Relaxed point defects in CdGa4SSb4 (Cm)

Each is one defect in a periodic cell, named by the atoms that it adds and removes. Nearby atoms may have rearranged, and its site needn't be the most stable one. Unless it was free, the lattice is the bulk crystal's, which may come from another functional.

One S vacancy (Cd5Ga20S4Sb20, charge +2), relaxed in r2SCAN:
49
Lattice="-5.1408 0 9.1685 -7.1036 10.7815 -0.0203 -7.1036 -10.7815 -0.0203" pbc="T T T"
Ga -0.253 -0.001 0.363
Sb -13.465 -2.201 1.284
Sb -6.421 0.001 1.347
Sb -13.452 2.201 1.264
Sb -6.368 -4.313 1.356
Sb -6.368 4.312 1.36
Ga -10.874 -6.457 1.811
Ga -10.866 -2.122 1.82
Ga -10.857 2.125 1.821
Ga -10.876 6.451 1.814
Ga -3.857 -0.004 1.924
Sb -10.254 -8.614 3.19
Sb -10.325 -4.3 3.194
Sb -10.296 -0.002 3.235
Sb -10.315 4.293 3.194
Sb -10.258 8.603 3.194
Ga -7.685 -8.556 3.602
Ga -7.762 -4.284 3.618
Ga -7.723 0.005 3.64
Ga -7.755 4.293 3.627
Ga -7.692 8.56 3.629
Sb -14.204 0.004 4.897
Sb -7.156 -6.428 5.044
Sb -7.249 -2.143 5.085
Sb -7.237 2.146 5.087
Sb -7.167 6.43 5.063
Cd -11.688 -8.109 5.476
Cd -11.701 8.095 5.472
Cd -11.563 -4.23 5.693
Cd -11.521 -0.001 5.735
Cd -11.555 4.218 5.692
S -10.856 -6.349 7.128
S -10.887 -2.132 7.124
S -10.881 2.143 7.127
S -10.861 6.359 7.131
Ga -8.478 -6.457 7.295
Ga -15.044 0.002 7.293
Ga -8.488 6.46 7.312
Ga -8.526 -2.195 7.375
Ga -8.517 2.191 7.374
Sb -14.804 -6.444 8.639
Sb -14.772 -2.197 8.642
Sb -14.774 2.205 8.638
Sb -14.805 6.447 8.64
Sb -7.845 0 8.691
Ga -12.184 -6.422 9.102
Ga -12.134 -2.174 9.14
Ga -12.138 2.181 9.139
Ga -12.187 6.428 9.11

One S vacancy (Cd5Ga20S4Sb20, charge -2), loosely relaxed in r2SCAN:
49
Lattice="-5.1408 0 9.1685 -7.1036 10.7815 -0.0203 -7.1036 -10.7815 -0.0203" pbc="T T T"
Ga -6.996 -6.466 0.013
Sb -13.492 -1.911 1.023
Sb -6.386 0.026 1.336
Sb -13.523 2.115 1.32
Sb -6.397 4.319 1.31
Sb -6.35 -4.286 1.373
Ga -10.925 -2.153 1.742
Ga -10.899 2.095 1.769
Ga -10.874 -6.533 1.91
Ga -3.786 0.017 1.923
Ga -10.858 6.457 1.861
Sb -10.281 -4.27 3.212
Sb -10.285 -0.045 3.22
Sb -10.289 4.253 3.185
Sb -10.308 8.63 3.285
Sb -10.375 -8.668 3.441
Ga -14.782 -2.053 3.433
Ga -14.855 2.135 3.637
Ga -7.717 4.334 3.636
Ga -7.673 -4.235 3.698
Ga -7.697 -0.028 3.67
Sb -14.256 -0.022 5.045
Sb -7.188 6.537 5.008
Sb -7.213 -6.458 5.083
Sb -7.188 2.174 5.069
Sb -6.931 -2.096 5.171
Cd -11.59 -4.331 5.691
Cd -11.555 -0.012 5.7
Cd -11.588 4.308 5.672
Cd -11.168 8.991 6.042
Cd -11.642 -8.921 6.13
Ga -16.077 -0.38 7.032
S -10.902 -6.425 7.146
S -10.824 -2.162 7.091
S -10.948 2.164 7.109
S -10.83 6.442 7.069
Ga -8.554 2.105 7.332
Ga -8.524 -6.536 7.391
Ga -8.439 -2.154 7.362
Ga -8.445 6.436 7.365
Ga -12.101 -10.373 8.435
Sb -14.997 1.918 8.492
Sb -14.736 -2.146 8.599
Sb -7.724 0.018 8.719
Sb -7.696 4.252 8.693
Sb -14.775 6.438 8.664
Ga -12.115 -2.154 9.112
Ga -12.302 2.138 9.083
Ga -12.093 6.532 9.093

One S vacancy (Cd5Ga20S4Sb20, charge +1, atomic moments summing to 0.4 μB), loosely relaxed in r2SCAN:
49
Lattice="-5.1408 0 9.1685 -7.1036 10.7815 -0.0203 -7.1036 -10.7815 -0.0203" pbc="T T T"
Sb -13.469 -2.14 1.25
Sb -13.467 2.132 1.237
Sb -6.379 -4.303 1.353
Sb -6.4 -0.004 1.351
Sb -6.379 4.299 1.352
Ga -10.875 -6.463 1.828
Ga -10.884 -2.15 1.814
Ga -10.886 2.146 1.81
Ga -10.881 6.46 1.84
Ga -3.801 -0.006 1.898
Sb -10.255 -8.625 3.209
Sb -10.302 -4.299 3.216
Sb -10.315 -0.002 3.225
Sb -10.307 4.291 3.212
Sb -10.264 8.62 3.23
Ga -7.727 -4.3 3.642
Ga -14.784 -2.163 3.581
Ga -14.778 2.167 3.569
Ga -7.737 4.303 3.641
Ga -7.732 -0.004 3.652
Sb -7.163 -6.463 5.049
Sb -14.244 0.002 4.979
Sb -7.213 -2.145 5.102
Sb -7.228 2.142 5.095
Sb -7.177 6.464 5.056
Cd -11.649 -8.253 5.567
Cd -11.625 8.338 5.627
Cd -11.575 -4.252 5.699
Cd -11.537 -0.002 5.738
Cd -11.562 4.244 5.704
S -10.856 -6.37 7.136
S -10.886 -2.132 7.127
S -10.884 2.144 7.135
S -10.863 6.391 7.133
Ga -8.474 -6.47 7.327
Ga -15.524 -0.007 7.262
Ga -8.484 6.462 7.335
Ga -8.516 -2.164 7.388
Ga -8.511 2.152 7.39
Sb -14.794 -6.461 8.644
Sb -14.815 -2.155 8.627
Sb -14.822 2.149 8.622
Sb -7.734 -0.006 8.699
Sb -14.8 6.458 8.658
Ga -5.075 -0.01 9.021
Ga -12.16 -6.453 9.132
Ga -12.166 -2.152 9.131
Ga -12.171 2.152 9.134
Ga -12.16 6.453 9.134

One S vacancy (Cd5Ga20S4Sb20, charge -1, atomic moments summing to 0.5 μB), loosely relaxed in r2SCAN:
49
Lattice="-5.1408 0 9.1685 -7.1036 10.7815 -0.0203 -7.1036 -10.7815 -0.0203" pbc="T T T"
Sb -13.503 -1.968 1.08
Sb -6.395 0.018 1.331
Sb -13.522 2.121 1.276
Sb -6.387 4.327 1.308
Sb -6.359 -4.294 1.353
Ga -10.92 -2.151 1.751
Ga -10.906 2.102 1.775
Ga -10.873 -6.521 1.907
Ga -3.791 0.015 1.932
Ga -10.866 6.453 1.87
Sb -10.278 -4.267 3.212
Sb -10.294 -0.037 3.219
Sb -10.278 4.251 3.197
Sb -10.313 8.636 3.304
Sb -10.378 -8.67 3.424
Ga -14.794 -2.088 3.479
Ga -7.758 -8.639 3.627
Ga -7.695 4.315 3.641
Ga -7.673 -4.246 3.681
Ga -7.7 -0.03 3.672
Sb -14.227 -0.007 5.001
Sb -7.186 6.514 5.023
Sb -7.198 -6.458 5.066
Sb -7.155 2.145 5.088
Sb -6.952 -2.104 5.156
Cd -11.586 -4.361 5.689
Cd -11.53 -0.007 5.717
Cd -11.581 4.339 5.676
Cd -11.222 9.091 6.033
Cd -11.606 -9.034 6.14
S -10.902 -6.494 7.117
S -10.846 -2.17 7.077
Ga -15.954 -0.227 7.054
S -10.926 2.176 7.099
S -10.861 6.52 7.05
Ga -8.54 2.125 7.342
Ga -8.525 -6.519 7.368
Ga -8.459 -2.154 7.351
Ga -8.486 6.451 7.351
Sb -14.947 1.977 8.516
Sb -14.779 -2.133 8.585
Ga -5.027 0.229 8.601
Sb -7.75 0.01 8.714
Sb -7.706 4.277 8.688
Sb -14.797 6.447 8.663
Ga -12.146 -6.462 9.138
Ga -12.131 -2.148 9.094
Ga -12.257 2.149 9.087
Ga -12.118 6.518 9.077

One S vacancy (Cd5Ga20S4Sb20, charge -3, atomic moments summing to 0.5 μB), loosely relaxed in r2SCAN:
49
Lattice="-5.1408 0 9.1685 -7.1036 10.7815 -0.0203 -7.1036 -10.7815 -0.0203" pbc="T T T"
Ga -6.975 -6.487 -0.002
Sb -13.517 -1.943 1.11
Sb -13.522 2.036 1.219
Sb -6.394 0.002 1.347
Sb -6.382 4.305 1.332
Sb -6.361 -4.295 1.372
Ga -10.925 -2.138 1.735
Ga -10.914 2.1 1.754
Ga -10.85 -6.535 1.885
Ga -3.798 -0.004 1.927
Ga -10.861 6.478 1.878
Sb -10.287 -4.267 3.196
Sb -10.27 -0.027 3.219
Sb -10.294 4.252 3.184
Sb -10.358 -8.663 3.4
Sb -10.331 8.634 3.352
Ga -14.791 -2.095 3.495
Ga -14.829 2.114 3.564
Ga -7.685 -4.248 3.693
Ga -7.686 -0.004 3.686
Ga -7.712 4.294 3.657
Sb -14.25 -0.003 5.036
Sb -7.201 6.507 5.035
Sb -7.216 -6.475 5.061
Sb -7.078 2.163 5.1
Sb -6.984 -2.112 5.168
Cd -11.591 -4.309 5.683
Cd -11.553 -0.007 5.695
Cd -11.597 4.306 5.671
Cd -11.254 8.984 6.142
Cd -11.437 -8.954 6.158
Ga -16.201 -0.169 6.939
S -10.866 -6.374 7.142
S -10.863 -2.157 7.104
S -10.919 2.17 7.102
S -10.854 6.418 7.101
Ga -8.52 2.106 7.327
Ga -8.498 -6.502 7.396
Ga -8.473 -2.129 7.367
Ga -8.465 6.467 7.381
Ga -4.967 0.192 8.333
Sb -14.818 -2.047 8.54
Sb -14.946 1.963 8.5
Sb -14.784 -6.508 8.658
Sb -7.735 0.013 8.731
Sb -14.772 6.472 8.675
Ga -12.2 -2.166 9.112
Ga -12.27 2.138 9.096
Ga -12.097 6.521 9.137

One Sb vacancy (Cd5Ga20S5Sb19, charge +3), relaxed in r2SCAN:
49
Lattice="-5.1408 0 9.1685 -7.1036 10.7815 -0.0203 -7.1036 -10.7815 -0.0203" pbc="T T T"
Sb -13.462 -2.19 1.227
Sb -13.466 2.183 1.225
Sb -6.345 -4.298 1.328
Sb -6.346 4.294 1.323
Sb -6.396 -0.004 1.359
Ga -10.858 -6.491 1.845
Ga -10.889 -2.224 1.827
Ga -3.785 0.001 1.795
Ga -10.889 2.207 1.817
Ga -10.853 6.489 1.84
Sb -10.342 -0.009 3.127
Sb -10.266 -4.342 3.222
Sb -10.266 4.327 3.207
Sb -3.232 -2.093 3.276
Sb -3.248 2.092 3.282
Ga -7.835 8.177 3.347
Ga -7.837 -8.178 3.355
Ga -7.692 -4.273 3.611
Ga -7.759 0.002 3.639
Ga -7.694 4.274 3.604
Sb -7.134 -6.408 5.107
Sb -7.18 -2.14 5.062
Sb -7.183 2.141 5.062
Sb -7.14 6.41 5.095
Cd -11.525 -4.28 5.681
Cd -11.514 4.271 5.673
Cd -11.602 -8.606 5.76
Cd -11.015 0 5.76
Cd -11.599 8.6 5.752
S -10.899 -6.431 7.063
S -10.874 -2.16 7.125
S -18.004 0.008 7.123
S -10.873 2.164 7.123
S -10.897 6.441 7.06
Ga -8.564 -6.425 7.307
Ga -8.481 -2.195 7.339
Ga -8.48 2.191 7.341
Ga -8.562 6.42 7.304
Ga -15.818 -0.003 7.857
Sb -14.779 -2.246 8.62
Sb -7.74 -0.002 8.625
Sb -14.779 2.239 8.616
Sb -14.797 6.454 8.647
Sb -14.799 -6.456 8.651
Ga -12.158 -6.408 9.065
Ga -12.138 -2.137 9.138
Ga -12.141 2.136 9.14
Ga -12.156 6.408 9.06
Ga -5.148 -0.002 9.15

One Sb vacancy (Cd5Ga20S5Sb19, charge -3), loosely relaxed in r2SCAN:
49
Lattice="-5.1408 0 9.1685 -7.1036 10.7815 -0.0203 -7.1036 -10.7815 -0.0203" pbc="T T T"
Ga -14.2 0 -0.027
Sb -13.478 -2.199 1.305
Sb -13.474 2.185 1.313
Sb -6.295 -4.268 1.37
Sb -6.422 0.005 1.42
Sb -6.304 4.307 1.396
Ga -10.838 -2.069 1.713
Ga -10.827 2.05 1.665
Ga -10.783 -6.495 1.934
Ga -10.776 6.509 1.935
Ga -3.794 -0.01 1.992
Sb -10.282 -4.229 3.196
Sb -10.291 4.223 3.163
Sb -10.099 -8.665 3.325
Sb -10.482 0.012 3.326
Sb -10.093 8.664 3.37
Ga -7.709 -4.269 3.644
Ga -7.854 -0.001 3.722
Ga -7.73 4.255 3.657
Ga -14.551 -2.128 3.832
Ga -14.566 2.06 3.837
Cd -13.161 -0.039 4.485
Sb -7.137 -6.386 5.097
Sb -7.182 -2.139 5.115
Sb -7.192 2.131 5.13
Sb -7.136 6.351 5.117
Cd -11.554 -8.687 5.719
Cd -11.51 -4.301 5.732
Cd -11.517 4.275 5.71
Cd -11.562 8.67 5.757
Ga -15.531 -0.004 6.511
S -10.805 -6.473 7.106
S -10.883 -2.156 7.093
S -10.855 2.207 7.136
S -10.813 6.464 7.093
S -18.106 0.005 7.161
Ga -15.522 -4.275 7.4
Ga -8.558 -2.179 7.382
Ga -8.537 2.183 7.418
Ga -15.509 4.275 7.392
Sb -14.759 -1.996 8.515
Sb -14.712 2.006 8.486
Sb -14.748 -6.452 8.711
Sb -7.795 -0.012 8.746
Sb -14.767 6.469 8.701
Ga -12.076 -6.441 9.122
Ga -12.141 -2.154 9.087
Ga -12.114 2.194 9.122
Ga -12.096 6.451 9.1

One Sb vacancy (Cd5Ga20S5Sb19, charge +1), loosely relaxed in r2SCAN:
49
Lattice="-5.1408 0 9.1685 -7.1036 10.7815 -0.0203 -7.1036 -10.7815 -0.0203" pbc="T T T"
Ga -7.105 -2.144 -0.014
Sb -13.443 2.156 1.234
Sb -6.364 -4.287 1.34
Sb -6.383 4.29 1.349
Sb -13.499 -2.132 1.358
Sb -6.403 0.005 1.363
Ga -10.823 2.15 1.686
Ga -10.886 -2.177 1.798
Ga -3.795 -0.014 1.833
Ga -10.884 -6.495 1.868
Ga -10.862 6.48 1.859
Sb -10.311 -4.313 3.221
Sb -10.34 0.008 3.16
Sb -10.271 4.285 3.165
Sb -3.266 -2.12 3.323
Sb -3.24 2.1 3.3
Ga -7.804 -8.214 3.397
Ga -7.729 -4.298 3.624
Ga -7.715 4.319 3.64
Ga -7.832 8.406 3.595
Ga -7.749 0.019 3.659
Sb -7.135 -6.406 5.147
Sb -7.226 -2.155 5.081
Sb -7.18 2.17 5.094
Sb -7.184 6.449 5.172
Cd -11.548 -4.318 5.712
Cd -11.496 4.318 5.677
Cd -11.59 -8.699 5.809
Cd -11.072 0.015 5.783
Cd -11.652 8.637 5.811
Ga -15.422 -0.14 6.557
S -10.861 -6.466 7.094
S -10.902 -2.157 7.149
S -17.976 -0.038 7.103
S -10.87 2.187 7.147
S -10.884 6.47 7.144
Ga -8.492 -6.542 7.416
Ga -8.51 -2.2 7.373
Ga -8.477 2.184 7.381
Ga -8.51 6.519 7.46
Sb -14.812 1.958 8.454
Sb -14.844 -2.014 8.584
Sb -14.795 -6.452 8.686
Sb -7.717 -0.014 8.662
Sb -14.803 6.439 8.676
Ga -12.143 -6.425 9.088
Ga -19.285 -0.019 9.056
Ga -12.246 2.146 9.131
Ga -12.167 6.454 9.145

One Sb vacancy (Cd5Ga20S5Sb19, charge -1), loosely relaxed in r2SCAN:
49
Lattice="-5.1408 0 9.1685 -7.1036 10.7815 -0.0203 -7.1036 -10.7815 -0.0203" pbc="T T T"
Sb -6.429 -0.068 1.22
Sb -13.573 2.006 1.245
Sb -13.433 -2.222 1.323
Sb -6.364 4.281 1.295
Sb -6.43 -4.323 1.397
Ga -3.833 -0.049 1.7
Ga -10.871 6.453 1.69
Ga -10.847 -6.465 1.771
Ga -10.922 2.077 1.795
Ga -10.835 -2.169 1.85
Sb -3.227 -2.164 3.133
Sb -3.232 2.11 3.139
Sb -10.344 4.287 3.131
Sb -10.204 -0.019 3.229
Sb -10.294 -4.331 3.256
Ga -7.753 -8.654 3.592
Ga -7.753 4.26 3.59
Ga -7.739 8.596 3.597
Ga -7.56 -0.013 3.656
Ga -7.73 -4.248 3.774
Sb -14.268 -0.028 4.997
Sb -7.226 6.423 5.031
Sb -7.198 -6.485 5.077
Sb -7.179 2.144 5.11
Sb -7.214 -2.002 5.34
Cd -11.557 -8.626 5.705
Cd -11.55 -0.15 5.705
Cd -11.565 4.297 5.658
Cd -11.565 8.655 5.663
Cd -11.623 -4.249 5.751
S -17.916 0.012 7.05
S -10.874 -6.429 7.137
S -10.911 -2.189 7.141
S -10.94 2.115 7.053
S -10.903 6.45 7.073
Ga -15.549 -0.01 7.299
Ga -8.543 6.336 7.319
Ga -8.487 -6.295 7.378
Ga -8.582 1.677 7.437
Ga -7.559 -0.75 7.964
Sb -7.716 -3.925 8.535
Sb -14.859 -2.235 8.617
Sb -14.832 2.216 8.62
Sb -7.727 4.095 8.589
Ga -12.224 -2.25 9.011
Ga -5.214 -0.221 8.998
Ga -12.199 -6.529 9.146
Ga -12.184 2.145 9.067
Ga -12.236 6.431 9.104

One Sb vacancy (Cd5Ga20S5Sb19, charge -2, atomic moments summing to 0.5 μB), loosely relaxed in r2SCAN:
49
Lattice="-5.1408 0 9.1685 -7.1036 10.7815 -0.0203 -7.1036 -10.7815 -0.0203" pbc="T T T"
Sb -6.38 -0.107 1.267
Sb -13.514 2.046 1.278
Sb -6.347 4.271 1.264
Sb -6.396 8.559 1.3
Sb -6.42 -4.331 1.36
Ga -3.729 -0.147 1.641
Ga -10.856 6.439 1.661
Ga -10.828 -6.52 1.773
Ga -10.895 -2.213 1.842
Ga -10.888 2.076 1.809
Sb -3.235 2.042 3.139
Sb -10.316 4.284 3.127
Sb -10.27 -4.37 3.228
Sb -3.252 -2.22 3.186
Sb -10.251 -0.062 3.218
Ga -7.727 4.257 3.545
Ga -7.765 -8.66 3.589
Ga -7.615 -0.125 3.645
Ga -7.752 8.58 3.6
Ga -7.68 -4.232 3.75
Sb -14.283 -0.037 4.999
Sb -7.205 2.122 5.015
Sb -7.198 6.404 5.016
Sb -7.218 -6.508 5.057
Sb -7.276 -2.121 5.359
Cd -11.59 4.264 5.632
Cd -11.583 -8.624 5.664
Cd -11.586 -4.286 5.728
Cd -11.569 -0.184 5.701
Cd -11.621 8.587 5.66
S -17.95 -0.002 7.03
S -10.927 2.104 7.034
S -10.871 -6.483 7.12
S -10.931 -2.218 7.125
S -10.894 6.414 7.062
Ga -15.591 -0.024 7.288
Ga -8.545 1.925 7.304
Ga -8.526 6.385 7.305
Ga -8.46 -6.376 7.394
Sb -7.753 -4.026 8.446
Sb -14.876 -2.216 8.62
Sb -14.81 2.155 8.62
Sb -7.702 4.188 8.576
Ga -7.605 0.128 8.689
Ga -12.223 -2.236 9.014
Ga -5.16 -0.118 9.017
Ga -12.176 -6.523 9.137
Ga -12.153 2.085 9.081
Ga -12.274 6.402 9.062

One Cd vacancy (Cd4Ga20S5Sb20, charge -2), relaxed in r2SCAN:
49
Lattice="-5.1408 0 9.1685 -7.1036 10.7815 -0.0203 -7.1036 -10.7815 -0.0203" pbc="T T T"
Sb -6.372 -4.293 1.337
Sb -13.473 -2.153 1.297
Sb -6.435 -0.003 1.333
Sb -13.476 2.145 1.303
Sb -6.374 4.304 1.345
Ga -10.865 -6.472 1.842
Ga -10.856 -2.049 1.841
Ga -10.855 2.034 1.837
Ga -10.869 6.463 1.846
Ga -3.824 -0.004 1.856
Sb -10.258 -8.648 3.225
Sb -10.315 -4.281 3.196
Sb -10.317 4.267 3.194
Sb -10.254 8.635 3.226
Sb -10.511 -0.009 3.465
Ga -7.738 -4.311 3.643
Ga -14.772 -2.054 3.643
Ga -7.893 0.003 3.615
Ga -7.743 4.322 3.645
Ga -14.772 2.051 3.658
Sb -7.175 -6.485 5.056
Sb -7.201 -2.137 5.065
Sb -13.933 -0.012 5.092
Sb -7.208 2.144 5.064
Sb -7.179 6.49 5.055
Cd -11.591 -8.645 5.683
Cd -11.558 -4.291 5.721
Cd -11.557 4.283 5.718
Cd -11.584 8.634 5.686
S -10.872 -6.48 7.104
S -10.892 -2.164 7.059
S -17.98 0.006 7.068
S -10.874 2.203 7.093
S -10.873 6.489 7.101
Ga -15.541 0.001 7.176
Ga -8.48 -6.494 7.349
Ga -8.573 -2.169 7.328
Ga -8.561 2.183 7.339
Ga -8.482 6.497 7.348
Sb -14.795 -6.459 8.64
Sb -14.795 -2.12 8.634
Sb -14.786 2.122 8.632
Sb -7.706 -4.309 8.658
Sb -7.748 0.003 8.65
Ga -12.126 -2.158 9.04
Ga -12.147 -6.466 9.126
Ga -19.29 0 9.072
Ga -12.121 2.169 9.062
Ga -12.158 6.469 9.117

One Ga vacancy (Cd5Ga19S5Sb20, charge -3), loosely relaxed in r2SCAN:
49
Lattice="-5.1408 0 9.1685 -7.1036 10.7815 -0.0203 -7.1036 -10.7815 -0.0203" pbc="T T T"
Ga -6.982 -6.589 0.044
Ga -6.986 6.6 0.03
Sb -13.592 -1.848 1.169
Sb -13.556 1.869 1.182
Sb -6.379 -4.333 1.341
Sb -6.361 0.002 1.328
Sb -6.385 4.343 1.335
Ga -10.876 -6.484 1.829
Ga -11.037 -2.134 1.818
Ga -3.735 -0.004 1.755
Ga -11.012 2.159 1.83
Ga -10.871 6.486 1.84
Sb -10.284 -8.646 3.216
Sb -10.32 -4.289 3.199
Sb -10.276 0.003 3.206
Sb -10.305 4.298 3.217
Sb -10.292 8.645 3.228
Ga -7.662 -8.6 3.536
Ga -14.773 -2.15 3.521
Ga -7.735 -4.279 3.645
Ga -7.703 0.01 3.638
Ga -7.72 4.297 3.652
Sb -14.252 0.012 4.999
Sb -7.195 -6.464 5.061
Sb -7.175 -2.144 5.101
Sb -7.171 2.151 5.108
Sb -7.194 6.487 5.057
Cd -11.522 -8.742 5.732
Cd -11.583 -4.363 5.702
Cd -11.562 -0.001 5.684
Cd -11.586 4.345 5.71
Cd -11.529 8.723 5.742
S -10.877 -6.484 7.125
S -10.929 -2.169 7.103
S -17.894 -0.006 7.087
S -10.918 2.182 7.109
S -10.874 6.491 7.122
Ga -15.613 -0.004 7.229
Ga -8.497 -6.472 7.361
Ga -8.538 -2.079 7.396
Ga -8.524 2.046 7.412
Ga -8.491 6.463 7.358
Sb -7.7 -4.293 8.657
Sb -14.831 -2.137 8.655
Sb -7.51 -0.027 8.671
Sb -14.832 2.133 8.655
Sb -7.689 4.279 8.654
Ga -12.194 -2.165 9.132
Ga -12.195 2.172 9.129

One interstitial S atom (Cd5Ga20S6Sb20, charge -2), loosely relaxed in r2SCAN:
51
Lattice="-5.1408 0 9.1685 -7.1036 10.7815 -0.0203 -7.1036 -10.7815 -0.0203" pbc="T T T"
Ga -6.777 6.476 0.078
Sb -6.252 -4.326 1.12
Sb -13.436 2.146 1.346
Sb -13.368 -2.113 1.37
Sb -6.384 0.055 1.421
Sb -6.3 4.26 1.38
Ga -3.731 -0.03 1.736
Ga -10.817 2.158 1.741
Ga -10.747 6.463 1.73
Ga -10.81 -6.534 1.798
Ga -10.793 -2.157 1.843
Sb -10.198 -4.378 3.121
Sb -10.247 -8.706 3.168
Sb -10.243 0.023 3.178
Sb -10.322 4.301 3.189
Sb -10.281 8.611 3.19
Ga -7.585 -4.332 3.457
Ga -14.804 -2.149 3.602
Ga -14.797 2.168 3.637
Ga -7.755 4.283 3.616
Ga -7.699 0.01 3.696
Sb -7.145 -2.212 5.017
Sb -14.294 0.001 5.049
Sb -7.191 6.438 5.022
Sb -7.173 -6.417 5.054
Sb -7.225 2.151 5.092
Cd -11.656 -4.892 5.442
Cd -11.6 0.199 5.599
Cd -4.533 1.731 5.591
Cd -11.568 4.391 5.715
Cd -11.547 8.522 5.698
S -10.994 -7.05 7.011
S -17.929 -0.172 7.123
S -10.861 2.322 7.114
Ga -8.689 -6.084 7.212
S -10.057 -4.172 7.183
Ga -8.601 -2.363 7.223
S -10.75 6.472 7.16
Ga -15.491 -4.306 7.342
Ga -15.552 0.056 7.364
Ga -8.489 2.118 7.386
S -10.673 -1.136 7.508
Sb -14.827 2.343 8.516
Sb -14.758 -6.51 8.623
Sb -14.724 -2.121 8.642
Sb -7.63 -0.111 8.563
Sb -14.435 6.509 8.692
Ga -12.113 -6.57 9.008
Ga -12.086 -2.041 9.089
Ga -19.251 0.013 9.118
Ga -12.195 2.171 9.095

One interstitial Sb atom (Cd5Ga20S5Sb21, charge +1), loosely relaxed in r2SCAN:
51
Lattice="-5.1408 0 9.1685 -7.1036 10.7815 -0.0203 -7.1036 -10.7815 -0.0203" pbc="T T T"
Ga -14.174 -0.068 0.047
Ga -7.031 -6.382 0.099
Sb -6.406 -0.028 1.199
Sb -6.389 4.347 1.249
Sb -13.471 -2.203 1.35
Sb -6.425 -4.207 1.384
Sb -13.56 2.145 1.351
Ga -10.833 -6.4 1.57
Ga -3.835 -0.123 1.683
Ga -3.842 -4.235 1.777
Ga -10.886 -2.194 1.806
Ga -10.937 2.143 1.805
Sb -3.198 2.127 2.855
Sb -10.518 4.378 3.122
Sb -10.28 -4.351 3.165
Sb -10.361 -0.034 3.173
Sb -10.292 8.643 3.188
Ga -7.782 -0.147 3.448
Ga -7.967 4.437 3.432
Ga -14.827 -2.139 3.602
Ga -7.802 -8.618 3.704
Ga -7.731 -4.287 3.664
Sb -5.035 3.283 4.584
Sb -7.553 2.135 4.712
Sb -7.186 -2.141 5.043
Sb -7.213 6.468 4.984
Sb -7.231 -6.458 5.091
Sb -14.292 0.001 5.054
Cd -11.583 8.615 5.648
Cd -11.578 -4.417 5.66
Cd -11.57 0.015 5.693
Cd -11.617 4.291 5.693
Cd -11.105 -8.686 6.683
S -10.9 -2.172 7.023
S -10.899 6.482 7.045
S -10.826 2.178 7.051
Ga -8.423 2.166 7.237
Ga -8.536 6.514 7.22
Ga -8.544 -2.153 7.271
S -17.874 -0.257 7.307
Ga -15.485 -0.044 7.38
Ga -15.469 4.393 7.427
S -10.685 -6.137 7.467
Sb -14.721 -6.411 8.433
Sb -14.792 -2.219 8.631
Sb -7.686 -0.016 8.555
Sb -7.644 -4.209 8.668
Sb -14.774 2.166 8.657
Ga -12.176 -2.179 9.01
Ga -12.124 2.184 9.053
Ga -12.14 6.515 9.064

One interstitial Sb atom (Cd5Ga20S5Sb21, charge +3), loosely relaxed in r2SCAN:
51
Lattice="-5.1408 0 9.1685 -7.1036 10.7815 -0.0203 -7.1036 -10.7815 -0.0203" pbc="T T T"
Ga -7.06 -6.424 -0.001
Ga -7.082 2.221 0.007
Sb -6.409 -4.26 1.325
Sb -13.528 -2.101 1.283
Sb -6.418 0.059 1.34
Sb -13.502 2.205 1.323
Sb -6.441 4.388 1.33
Ga -10.915 -2.055 1.746
Ga -3.824 0.068 1.829
Ga -10.921 2.234 1.84
Ga -3.858 4.267 1.814
Ga -10.915 6.504 1.816
Sb -10.296 -4.278 3.127
Sb -3.335 -2.102 3.232
Sb -10.318 0.065 3.244
Sb -10.339 4.382 3.25
Sb -10.333 -8.611 3.253
Ga -7.877 8.733 3.531
Ga -7.745 -8.522 3.593
Ga -7.764 4.272 3.593
Ga -7.703 -4.242 3.671
Ga -7.726 0.029 3.65
Sb -12.127 -2.299 4.783
Sb -7.39 6.514 5.04
Sb -7.211 -6.416 5.076
Sb -7.177 -2.1 5.08
Sb -14.334 0.069 5.054
Sb -7.198 2.187 5.087
Cd -11.784 -5.236 5.375
Cd -11.605 -8.781 5.73
Cd -11.62 4.472 5.719
Cd -11.571 0.553 5.772
Cd -11.588 8.65 5.751
S -10.907 -1.796 7.118
S -17.989 -0.024 7.13
S -10.886 6.555 7.142
S -10.888 -6.662 7.186
S -10.867 2.45 7.225
Ga -8.529 -2.079 7.313
Ga -8.504 -6.432 7.351
Ga -15.636 0.063 7.361
Ga -8.492 2.212 7.365
Ga -8.543 6.515 7.449
Sb -7.783 -4.245 8.639
Sb -14.794 -2.088 8.612
Sb -14.805 -6.431 8.658
Sb -7.736 0.047 8.667
Sb -14.832 2.207 8.669
Ga -12.209 -10.704 9.122
Ga -12.188 -2.09 9.132
Ga -12.241 6.53 9.097

One interstitial Sb atom (Cd5Ga20S5Sb21, charge -1), loosely relaxed in r2SCAN:
51
Lattice="-5.1408 0 9.1685 -7.1036 10.7815 -0.0203 -7.1036 -10.7815 -0.0203" pbc="T T T"
Ga -6.898 6.545 0.016
Sb -6.417 -4.434 1.156
Sb -6.448 0.012 1.312
Sb -13.536 2.128 1.299
Sb -13.451 -2.129 1.403
Sb -6.547 4.303 1.366
Ga -3.831 -0.045 1.692
Ga -10.913 6.42 1.701
Ga -10.854 -2.132 1.805
Ga -10.929 2.196 1.777
Ga -4.025 4.262 2
Sb -3.322 -2.186 3.129
Sb -3.239 2.026 3.15
Sb -10.313 -4.312 3.153
Sb -10.327 0.037 3.166
Sb -10.338 4.332 3.191
Ga -7.711 -4.336 3.475
Ga -7.773 -8.695 3.584
Ga -7.771 0.019 3.63
Ga -7.877 8.598 3.614
Ga -7.794 4.308 3.688
Sb -7.112 -6.501 4.886
Sb -7.227 -2.203 4.971
Sb -14.372 -0.039 5.013
Sb -7.188 2.133 5.086
Sb -7.211 6.516 5.065
Cd -11.576 -3.848 5.55
Cd -11.655 0.108 5.618
Cd -4.297 1.523 5.636
Cd -11.634 8.423 5.623
Cd -11.575 4.294 5.677
Sb -11.976 -6.794 6.577
S -10.855 -1.878 7.122
S -10.959 2.181 7.093
S -10.874 6.419 7.117
S -17.959 -0.37 7.168
Ga -15.271 4.48 7.195
S -10.144 -5.27 7.304
Ga -8.47 -2.168 7.279
Ga -15.606 -0.036 7.317
Ga -8.574 2.176 7.332
Ga -8.503 6.431 7.368
Sb -14.791 -2.165 8.628
Sb -7.693 -0.009 8.56
Sb -14.906 2.213 8.55
Sb -14.583 6.567 8.652
Sb -8.024 4.273 8.833
Ga -12.53 -6.632 9.093
Ga -12.163 -2.164 9.099
Ga -19.291 -0.048 9.12
Ga -12.278 2.154 9.086
